Relaxed crystal structures

ZnCO3 (R-3c), relaxed in r2SCAN:
{"group": "R-3c", "cell": {"a": 4.652, "c": 14.964}, "sites": [["Zn", "6b", 0, 0, 0], ["C", "6a", 0, 0, 0.25], ["O", "18e", 0.2763, 0, 0.25]]}

CaCO3 (R-3c), relaxed in r2SCAN:
{"group": "R-3c", "cell": {"a": 4.998, "c": 16.966}, "sites": [["Ca", "6b", 0, 0, 0], ["C", "6a", 0, 0, 0.25], ["O", "18e", 0.2574, 0, 0.25]]}

SrCO3 (R-3c), relaxed in r2SCAN:
{"group": "R-3c", "cell": {"a": 5.205, "c": 18.428}, "sites": [["Sr", "6b", 0, 0, 0], ["C", "6a", 0, 0, 0.25], ["O", "18e", 0.2474, 0, 0.25]]}

CO2 (R-3c), relaxed in r2SCAN:
{"group": "R-3c", "cell": {"a": 4.067, "c": 21.795}, "sites": [["C", "12c", 0, 0, 0.0625], ["O", "6b", 0, 0, 0], ["O", "18e", 0.3546, 0, 0.25]]}

CaC2O5 (R-3c), relaxed in r2SCAN:
{"group": "R-3c", "cell": {"a": 4.058, "c": 32.551}, "sites": [["Ca", "6b", 0, 0, 0], ["C", "12c", 0, 0, 0.0996], ["O", "12c", 0, 0, 0.14], ["O", "18e", 0.3514, 0, 0.25]]}
